Relaxed structures: Fm-3m KH(100) on Fm-3m RbH(100)

9 cells of KH(100) on 8 of RbH(100), with [01-1] along [001]; the film is strained by −0.1% and −0.1% in the plane and +0.2% along its normal. The learned potential PET-MAD placed the film on the substrate, for up to three pairs of terminations. DFT then relaxed up to 6 Å on each side of the interface, with the rest of the substrate held and the rest of the film rigid, and the same atoms of each slab alone.

The interface (119 H, 63 K and 56 Rb atoms), relaxed in r2SCAN+rVV10:
238
Lattice="8.4297 8.4297 0 -8.4297 8.4297 0 0 0 51.2" pbc="T T F"
Rb -0.001 4.213 6.681
Rb 4.214 4.214 6.681
Rb -4.216 8.428 6.681
Rb -0.001 8.428 6.681
Rb 4.214 8.428 6.681
Rb 8.428 8.428 6.681
Rb -0.001 12.643 6.681
Rb 4.214 12.643 6.681
H 2.102 2.103 6.755
H -2.113 6.318 6.755
H 2.102 6.318 6.755
H 6.317 6.318 6.755
H -2.113 10.533 6.755
H 2.102 10.533 6.755
H 6.317 10.533 6.755
H 2.102 14.748 6.755
H -0.002 0.002 9.646
H -4.217 4.217 9.646
H -0.002 4.217 9.646
H 4.213 4.217 9.646
H -4.217 8.431 9.646
H -0.002 8.431 9.646
H 4.213 8.431 9.646
H -0.002 12.646 9.646
Rb -2.098 2.116 9.661
Rb 2.117 2.116 9.661
Rb -6.313 6.331 9.661
Rb -2.098 6.331 9.661
Rb 2.117 6.33 9.661
Rb 6.332 6.331 9.661
Rb -2.098 10.545 9.661
Rb 2.117 10.545 9.661
Rb 0 0 12.641
H -2.107 2.107 12.641
H 2.107 2.107 12.641
Rb -4.215 4.215 12.641
Rb 0 4.215 12.641
Rb 4.215 4.215 12.641
H -6.322 6.322 12.641
H -2.107 6.322 12.641
H 2.107 6.322 12.641
H 6.322 6.322 12.641
Rb -4.215 8.43 12.641
Rb 0 8.43 12.641
Rb 4.215 8.43 12.641
H -2.107 10.537 12.641
H 2.107 10.537 12.641
Rb 0 12.645 12.641
H 0 0 15.621
Rb -2.107 2.107 15.621
Rb 2.107 2.107 15.621
H -4.215 4.215 15.621
H 0 4.215 15.621
H 4.215 4.215 15.621
Rb -6.322 6.322 15.621
Rb -2.107 6.322 15.621
Rb 2.107 6.322 15.621
Rb 6.322 6.322 15.621
H -4.215 8.43 15.621
H 0 8.43 15.621
H 4.215 8.43 15.621
Rb -2.107 10.537 15.621
Rb 2.107 10.537 15.621
H 0 12.645 15.621
Rb 0 0 18.602
H -2.107 2.107 18.602
H 2.107 2.107 18.602
Rb -4.215 4.215 18.602
Rb 0 4.215 18.602
Rb 4.215 4.215 18.602
H -6.322 6.322 18.602
H -2.107 6.322 18.602
H 2.107 6.322 18.602
H 6.322 6.322 18.602
Rb -4.215 8.43 18.602
Rb 0 8.43 18.602
Rb 4.215 8.43 18.602
H -2.107 10.537 18.602
H 2.107 10.537 18.602
Rb 0 12.645 18.602
H -4.187 4.201 21.548
Rb -6.315 6.318 21.547
Rb 2.119 6.338 21.535
Rb -6.307 10.512 21.546
H -0.008 12.641 21.518
H -0.007 0.036 21.576
H 0.007 4.21 21.608
H 4.201 4.214 21.604
Rb -2.136 6.332 21.56
H -0.004 8.395 21.59
H 4.213 8.403 21.603
H -4.193 8.453 21.586
Rb -2.079 10.546 21.571
Rb 6.301 10.521 21.57
Rb 2.117 10.56 21.563
Rb -2.067 14.759 21.571
H 2.121 14.726 24.349
H 2.107 10.586 24.434
Rb 0.011 0.07 24.532
Rb -4.163 4.202 24.516
Rb 0.044 4.206 24.462
Rb 4.15 4.221 24.494
H -2.162 6.311 24.543
H 2.111 6.327 24.546
Rb 0.011 8.326 24.507
Rb -4.178 8.48 24.543
H -6.307 10.492 24.53
H -2.034 10.552 24.529
Rb 0.005 12.638 24.497
H -2.018 14.738 24.502
Rb 4.205 8.355 24.553
H 6.269 10.501 24.569
H -0.429 1.159 27.628
H -3.321 4.031 27.639
H 2.357 4.037 27.615
K -3.214 6.763 27.614
K 2.315 6.794 27.596
H -0.429 6.87 27.65
K -6.114 9.687 27.599
K 5.228 9.721 27.645
H -0.452 12.455 27.639
K -0.547 15.198 27.626
H 5.067 6.864 27.689
H -3.356 9.569 27.672
H 2.366 9.573 27.748
K -0.522 9.702 27.696
K 2.321 12.409 27.656
K -0.513 4.004 27.829
H -6.092 6.852 27.764
K -3.22 12.409 27.784
H -3.25 6.797 30.446
H -0.499 9.655 30.443
H 5.176 9.661 30.449
H 2.328 12.433 30.447
H -0.503 15.236 30.441
K -0.447 1.165 30.473
K -3.314 4.018 30.492
H -0.484 4.004 30.465
K 2.352 4.022 30.473
K -6.08 6.84 30.452
K -0.452 6.845 30.469
H 2.318 6.796 30.475
K 5.121 6.842 30.46
K -3.307 9.595 30.468
K 2.35 9.609 30.459
H -6.101 9.672 30.457
H -3.27 12.431 30.461
K -0.445 12.455 30.495
H -0.465 1.201 33.256
H -3.275 4.011 33.256
K -0.465 4.011 33.256
H 2.345 4.011 33.256
H -6.085 6.821 33.256
K -3.275 6.821 33.256
H -0.465 6.821 33.256
K 2.345 6.821 33.256
H 5.155 6.821 33.256
K -6.085 9.631 33.256
H -3.275 9.631 33.256
K -0.465 9.631 33.256
H 2.345 9.631 33.256
K 5.155 9.631 33.256
K -3.275 12.441 33.256
H -0.465 12.441 33.256
K 2.345 12.441 33.256
K -0.465 15.251 33.256
K -0.465 1.201 36.074
K -3.275 4.011 36.074
H -0.465 4.011 36.074
K 2.345 4.011 36.074
K -6.085 6.821 36.074
H -3.275 6.821 36.074
K -0.465 6.821 36.074
H 2.345 6.821 36.074
K 5.155 6.821 36.074
H -6.085 9.631 36.074
K -3.275 9.631 36.074
H -0.465 9.631 36.074
K 2.345 9.631 36.074
H 5.155 9.631 36.074
H -3.275 12.441 36.074
K -0.465 12.441 36.074
H 2.345 12.441 36.074
H -0.465 15.251 36.074
H -0.465 1.201 38.892
H -3.275 4.011 38.892
K -0.465 4.011 38.892
H 2.345 4.011 38.892
H -6.085 6.821 38.892
K -3.275 6.821 38.892
H -0.465 6.821 38.892
K 2.345 6.821 38.892
H 5.155 6.821 38.892
K -6.085 9.631 38.892
H -3.275 9.631 38.892
K -0.465 9.631 38.892
H 2.345 9.631 38.892
K 5.155 9.631 38.892
K -3.275 12.441 38.892
H -0.465 12.441 38.892
K 2.345 12.441 38.892
K -0.465 15.251 38.892
K -0.456 1.209 41.702
K -3.266 4.019 41.702
H -0.467 4.014 41.706
K 2.354 4.019 41.702
K -6.076 6.829 41.702
H -3.277 6.824 41.706
K -0.456 6.829 41.702
H 2.343 6.824 41.706
K 5.164 6.829 41.702
H -6.087 9.634 41.706
K -3.266 9.638 41.702
H -0.467 9.634 41.706
K 2.354 9.638 41.702
H 5.153 9.634 41.706
H -3.277 12.443 41.706
K -0.456 12.448 41.702
H 2.343 12.443 41.706
H -0.467 15.253 41.706
H -0.473 1.196 44.472
H -3.283 4.006 44.472
K -0.467 4.01 44.519
H 2.337 4.006 44.472
H -6.093 6.816 44.472
K -3.277 6.82 44.519
H -0.473 6.816 44.472
K 2.343 6.82 44.519
H 5.147 6.816 44.472
K -6.087 9.63 44.519
H -3.283 9.626 44.472
K -0.467 9.63 44.519
H 2.337 9.626 44.472
K 5.153 9.63 44.519
K -3.277 12.44 44.519
H -0.473 12.436 44.472
K 2.343 12.44 44.519
K -0.467 15.25 44.519

The strained slab of Fm-3m KH(100) alone (63 H and 63 K atoms), relaxed in r2SCAN+rVV10:
126
Lattice="8.4297 8.4297 0 -8.4297 8.4297 0 0 0 30.24" pbc="T T F"
H -0.494 1.194 6.731
H -3.304 4.011 6.736
K -0.491 4.011 6.69
H 2.311 4.008 6.734
H -6.115 6.819 6.736
K -3.294 6.82 6.689
H -0.49 6.822 6.74
K 2.326 6.828 6.691
H 5.122 6.817 6.729
K -6.108 9.632 6.688
H -3.304 9.627 6.732
K -0.484 9.635 6.693
H 2.317 9.631 6.737
K 5.133 9.632 6.695
K -3.294 12.444 6.671
H -0.492 12.439 6.728
K 2.321 12.452 6.68
K -0.48 15.254 6.69
K -0.472 1.199 9.516
K -3.284 4.012 9.518
H -0.483 4.012 9.508
K 2.334 4.011 9.51
K -6.089 6.824 9.513
H -3.29 6.82 9.505
K -0.47 6.819 9.514
H 2.329 6.817 9.512
K 5.146 6.815 9.506
H -6.1 9.631 9.506
K -3.278 9.64 9.511
H -0.482 9.633 9.508
K 2.336 9.631 9.516
H 5.142 9.629 9.507
H -3.286 12.441 9.494
K -0.464 12.448 9.516
H 2.332 12.443 9.506
H -0.482 15.25 9.502
H -0.465 1.201 12.306
H -3.275 4.011 12.306
K -0.465 4.011 12.306
H 2.345 4.011 12.306
H -6.085 6.821 12.306
K -3.275 6.821 12.306
H -0.465 6.821 12.306
K 2.345 6.821 12.306
H 5.155 6.821 12.306
K -6.085 9.631 12.306
H -3.275 9.631 12.306
K -0.465 9.631 12.306
H 2.345 9.631 12.306
K 5.155 9.631 12.306
K -3.275 12.441 12.306
H -0.465 12.441 12.306
K 2.345 12.441 12.306
K -0.465 15.251 12.306
K -0.465 1.201 15.124
K -3.275 4.011 15.124
H -0.465 4.011 15.124
K 2.345 4.011 15.124
K -6.085 6.821 15.124
H -3.275 6.821 15.124
K -0.465 6.821 15.124
H 2.345 6.821 15.124
K 5.155 6.821 15.124
H -6.085 9.631 15.124
K -3.275 9.631 15.124
H -0.465 9.631 15.124
K 2.345 9.631 15.124
H 5.155 9.631 15.124
H -3.275 12.441 15.124
K -0.465 12.441 15.124
H 2.345 12.441 15.124
H -0.465 15.251 15.124
H -0.465 1.201 17.942
H -3.275 4.011 17.942
K -0.465 4.011 17.942
H 2.345 4.011 17.942
H -6.085 6.821 17.942
K -3.275 6.821 17.942
H -0.465 6.821 17.942
K 2.345 6.821 17.942
H 5.155 6.821 17.942
K -6.085 9.631 17.942
H -3.275 9.631 17.942
K -0.465 9.631 17.942
H 2.345 9.631 17.942
K 5.155 9.631 17.942
K -3.275 12.441 17.942
H -0.465 12.441 17.942
K 2.345 12.441 17.942
K -0.465 15.251 17.942
K -0.456 1.209 20.752
K -3.266 4.019 20.752
H -0.467 4.014 20.755
K 2.354 4.019 20.752
K -6.076 6.829 20.752
H -3.277 6.824 20.755
K -0.456 6.829 20.752
H 2.343 6.824 20.755
K 5.164 6.829 20.752
H -6.087 9.634 20.755
K -3.266 9.638 20.752
H -0.467 9.634 20.755
K 2.354 9.638 20.752
H 5.153 9.634 20.755
H -3.277 12.443 20.755
K -0.456 12.448 20.752
H 2.343 12.443 20.755
H -0.467 15.253 20.755
H -0.473 1.196 23.522
H -3.283 4.006 23.522
H 2.337 4.006 23.522
H -6.093 6.816 23.522
H -0.473 6.816 23.522
H 5.147 6.816 23.522
H -3.283 9.626 23.522
H 2.337 9.626 23.522
H -0.473 12.436 23.522
K -0.467 4.01 23.569
K -3.277 6.82 23.569
K 2.343 6.82 23.569
K -6.087 9.63 23.569
K -0.467 9.63 23.569
K 5.153 9.63 23.569
K -3.277 12.44 23.569
K 2.343 12.44 23.569
K -0.467 15.25 23.569
